Relaxed surfaces of Ni3Ge4 (C2/m)

Miller indices refer to the conventional cell with roughly a = 11.3 Å, b = 3.8 Å, c = 4.9 Å, beta = 103.4°. A slab's termination, or an adsorbate's site, needn't be the most stable one. Unless it was free, the lattice is the bulk crystal's, which may come from another functional.

A (310) slab with H added as an adsorbate (Ge32HNi24), relaxed in r2SCAN with the first 29 atoms held:
57
Lattice="7.9226 0 0 1.5289 9.5153 0 0 0 24.4062" pbc="T T F"
Ge 6.111 1.795 6.344
Ge 6.931 6.583 6.509
Ge 1.73 1.174 6.618
Ni 3.905 1.826 6.741
Ni 4.628 6.589 6.82
Ge 4.394 4.124 6.96
Ge 2.347 5.906 7.008
Ge 5.192 8.875 6.984
Ni 2.154 3.52 7.427
Ni 2.9 8.313 7.353
Ge 7.739 3.472 7.603
Ge 8.439 8.165 7.645
Ni 7.716 0.849 7.695
Ni 6.088 5.145 8.208
Ni 5.273 0.414 8.338
Ge 3.632 2.09 9.094
Ge 4.439 6.779 9.159
Ni 2.001 6.931 9.305
Ni 1.196 2.243 9.416
Ge 2.661 9.304 9.504
Ge 1.825 4.558 9.555
Ge 7.586 6.286 9.622
Ge 6.754 1.555 9.768
Ni 7.348 3.915 10.002
Ge 4.919 4.035 10.058
Ge 5.773 8.681 10.147
Ni 8.259 8.659 10.072
Ni 2.679 0.829 10.916
Ni 3.367 5.627 10.991
Ge 1.811 7.299 11.762
Ge 1.125 2.403 11.863
Ni 6.62 2.545 11.908
Ni 7.276 7.335 11.924
Ge 7.226 4.896 12.138
Ge 6.383 0.186 12.234
Ge 4.228 1.897 12.344
Ge 4.911 6.677 12.397
Ni 4.852 4.22 12.495
Ni 5.568 9.028 12.581
Ge 3.128 9.208 12.719
Ge 2.414 4.35 12.82
Ni 8.729 6.018 13.562
Ni 7.858 1.315 13.727
Ni 6.262 5.666 14.192
Ge 6.224 2.967 14.313
Ge 7.094 7.841 14.323
Ni 3.895 2.917 14.483
Ni 4.685 7.659 14.559
Ge 3.679 0.533 14.848
Ge 2.385 7.082 14.939
Ge 1.654 2.314 14.971
Ni 2.954 9.354 15.057
Ni 2.155 4.615 15.189
Ge 4.337 5.258 15.27
Ge 8.589 9.414 15.434
Ge 7.859 4.646 15.506
H 6.534 0.302 16.83

A (310) slab with H added as an adsorbate (Ge32HNi24), relaxed in r2SCAN with the first 29 atoms held:
57
Lattice="7.9226 0 0 1.5289 9.5153 0 0 0 24.4062" pbc="T T F"
Ge 6.111 1.795 6.344
Ge 6.931 6.583 6.509
Ge 1.73 1.174 6.618
Ni 3.905 1.826 6.741
Ni 4.628 6.589 6.82
Ge 4.394 4.124 6.96
Ge 2.347 5.906 7.008
Ge 5.192 8.875 6.984
Ni 2.154 3.52 7.427
Ni 2.9 8.313 7.353
Ge 7.739 3.472 7.603
Ge 8.439 8.165 7.645
Ni 7.716 0.849 7.695
Ni 6.088 5.145 8.208
Ni 5.273 0.414 8.338
Ge 3.632 2.09 9.094
Ge 4.439 6.779 9.159
Ni 2.001 6.931 9.305
Ni 1.196 2.243 9.416
Ge 2.661 9.304 9.504
Ge 1.825 4.558 9.555
Ge 7.586 6.286 9.622
Ge 6.754 1.555 9.768
Ni 7.348 3.915 10.002
Ge 4.919 4.035 10.058
Ge 5.773 8.681 10.147
Ni 8.259 8.659 10.072
Ni 2.679 0.829 10.916
Ni 3.367 5.627 10.991
Ge 1.129 2.439 11.831
Ge 1.813 7.295 11.782
Ni 7.245 7.296 11.815
Ni 6.61 2.552 11.892
Ge 7.206 4.899 12.152
Ge 6.392 0.169 12.276
Ge 4.218 1.889 12.339
Ge 4.919 6.66 12.397
Ni 4.828 4.204 12.509
Ni 5.593 9.034 12.583
Ge 2.407 4.386 12.817
Ge 3.151 9.189 12.835
Ni 8.688 6.041 13.591
Ni 7.896 1.333 13.654
Ni 6.229 5.587 14.238
Ge 7.045 7.783 14.232
Ge 6.202 2.97 14.283
Ni 3.844 2.919 14.465
Ni 4.64 7.696 14.514
Ge 3.765 0.528 14.879
Ge 2.362 7.135 14.97
Ge 1.614 2.303 15.073
Ni 2.125 4.625 15.185
Ni 2.919 9.444 15.235
Ge 4.28 5.31 15.299
Ge 8.51 9.432 15.326
Ge 7.839 4.645 15.565
H 1.56 1.12 16.388

A (310) slab with H added as an adsorbate (Ge32HNi24), relaxed in r2SCAN with the first 29 atoms held:
57
Lattice="7.9226 0 0 1.5289 9.5153 0 0 0 24.4062" pbc="T T F"
Ge 6.111 1.795 6.344
Ge 6.931 6.583 6.509
Ge 1.73 1.174 6.618
Ni 3.905 1.826 6.741
Ni 4.628 6.589 6.82
Ge 4.394 4.124 6.96
Ge 2.347 5.906 7.008
Ge 5.192 8.875 6.984
Ni 2.154 3.52 7.427
Ni 2.9 8.313 7.353
Ge 7.739 3.472 7.603
Ge 8.439 8.165 7.645
Ni 7.716 0.849 7.695
Ni 6.088 5.145 8.208
Ni 5.273 0.414 8.338
Ge 3.632 2.09 9.094
Ge 4.439 6.779 9.159
Ni 2.001 6.931 9.305
Ni 1.196 2.243 9.416
Ge 2.661 9.304 9.504
Ge 1.825 4.558 9.555
Ge 7.586 6.286 9.622
Ge 6.754 1.555 9.768
Ni 7.348 3.915 10.002
Ge 4.919 4.035 10.058
Ge 5.773 8.681 10.147
Ni 8.259 8.659 10.072
Ni 2.679 0.829 10.916
Ni 3.367 5.627 10.991
Ge 1.795 7.297 11.764
Ni 7.224 7.326 11.816
Ge 1.137 2.406 11.864
Ni 6.648 2.525 11.893
Ge 7.182 4.906 12.126
Ge 6.372 0.163 12.313
Ge 4.224 1.888 12.344
Ni 4.859 4.206 12.445
Ge 4.924 6.658 12.435
Ni 5.562 9.042 12.68
Ge 2.407 4.361 12.813
Ge 3.145 9.203 12.763
Ni 8.649 6.008 13.541
Ni 7.9 1.288 13.734
Ge 6.243 2.971 14.253
Ni 6.215 5.504 14.273
Ge 7.036 7.725 14.254
Ni 3.9 3.061 14.426
Ni 4.646 7.617 14.62
Ge 2.313 7.075 14.856
Ge 3.974 0.656 14.961
Ge 1.723 2.288 14.973
Ni 3.025 9.369 15.135
Ni 2.116 4.62 15.181
Ge 4.26 5.337 15.377
Ge 8.575 9.332 15.375
Ge 7.858 4.627 15.591
H 4.167 8.594 15.928

A (310) slab with O added as an adsorbate (Ge32Ni24O), relaxed in r2SCAN with the first 29 atoms held:
57
Lattice="7.9226 0 0 1.5289 9.5153 0 0 0 24.4062" pbc="T T F"
Ge 6.111 1.795 6.344
Ge 6.931 6.583 6.509
Ge 1.73 1.174 6.618
Ni 3.905 1.826 6.741
Ni 4.628 6.589 6.82
Ge 4.394 4.124 6.96
Ge 2.347 5.906 7.008
Ge 5.192 8.875 6.984
Ni 2.154 3.52 7.427
Ni 2.9 8.313 7.353
Ge 7.739 3.472 7.603
Ge 8.439 8.165 7.645
Ni 7.716 0.849 7.695
Ni 6.088 5.145 8.208
Ni 5.273 0.414 8.338
Ge 3.632 2.09 9.094
Ge 4.439 6.779 9.159
Ni 2.001 6.931 9.305
Ni 1.196 2.243 9.416
Ge 2.661 9.304 9.504
Ge 1.825 4.558 9.555
Ge 7.586 6.286 9.622
Ge 6.754 1.555 9.768
Ni 7.348 3.915 10.002
Ge 4.919 4.035 10.058
Ge 5.773 8.681 10.147
Ni 8.259 8.659 10.072
Ni 2.679 0.829 10.916
Ni 3.367 5.627 10.991
Ge 1.801 7.322 11.758
Ni 7.24 7.316 11.831
Ge 1.147 2.417 11.853
Ni 6.642 2.53 11.886
Ge 7.222 4.901 12.139
Ge 6.377 0.173 12.283
Ge 4.228 1.884 12.385
Ni 4.865 4.212 12.441
Ge 4.913 6.659 12.423
Ni 5.571 9.046 12.618
Ge 2.409 4.365 12.821
Ge 3.132 9.193 12.81
Ni 8.705 6.017 13.557
Ni 7.901 1.34 13.699
Ge 6.221 3.021 14.232
Ge 7.063 7.697 14.227
Ni 6.209 5.537 14.256
Ni 3.856 3.017 14.417
Ni 4.608 7.711 14.527
Ge 3.766 0.533 14.997
Ge 2.34 7.095 14.971
Ge 1.696 2.28 15.052
Ni 2.122 4.603 15.207
Ni 2.82 9.407 15.205
Ge 4.252 5.373 15.315
Ge 8.344 9.474 15.316
Ge 7.855 4.673 15.554
O 5.302 0.689 16.016

A (310) slab with O added as an adsorbate (Ge32Ni24O), relaxed in r2SCAN with the first 29 atoms held:
57
Lattice="7.9226 0 0 1.5289 9.5153 0 0 0 24.4062" pbc="T T F"
Ge 6.111 1.795 6.344
Ge 6.931 6.583 6.509
Ge 1.73 1.174 6.618
Ni 3.905 1.826 6.741
Ni 4.628 6.589 6.82
Ge 4.394 4.124 6.96
Ge 2.347 5.906 7.008
Ge 5.192 8.875 6.984
Ni 2.154 3.52 7.427
Ni 2.9 8.313 7.353
Ge 7.739 3.472 7.603
Ge 8.439 8.165 7.645
Ni 7.716 0.849 7.695
Ni 6.088 5.145 8.208
Ni 5.273 0.414 8.338
Ge 3.632 2.09 9.094
Ge 4.439 6.779 9.159
Ni 2.001 6.931 9.305
Ni 1.196 2.243 9.416
Ge 2.661 9.304 9.504
Ge 1.825 4.558 9.555
Ge 7.586 6.286 9.622
Ge 6.754 1.555 9.768
Ni 7.348 3.915 10.002
Ge 4.919 4.035 10.058
Ge 5.773 8.681 10.147
Ni 8.259 8.659 10.072
Ni 2.679 0.829 10.916
Ni 3.367 5.627 10.991
Ge 1.799 7.326 11.751
Ni 7.225 7.298 11.826
Ge 1.12 2.398 11.853
Ni 6.629 2.527 11.91
Ge 7.232 4.888 12.14
Ge 6.397 0.157 12.295
Ge 4.226 1.9 12.34
Ge 4.916 6.671 12.388
Ni 4.851 4.214 12.475
Ni 5.578 9.035 12.593
Ge 2.403 4.344 12.811
Ge 3.127 9.226 12.773
Ni 8.717 6.041 13.541
Ni 7.841 1.317 13.765
Ni 6.245 5.665 14.184
Ge 6.216 3.037 14.28
Ge 7.124 7.841 14.251
Ni 3.884 2.94 14.476
Ni 4.629 7.655 14.513
Ge 3.698 0.566 14.825
Ge 2.378 7.02 14.924
Ge 1.635 2.339 14.971
Ni 3.025 9.489 15.111
Ni 2.151 4.607 15.181
Ge 4.352 5.251 15.314
Ge 7.859 4.682 15.507
Ge 6.858 0.025 15.663
O 1.803 8.3 16.155
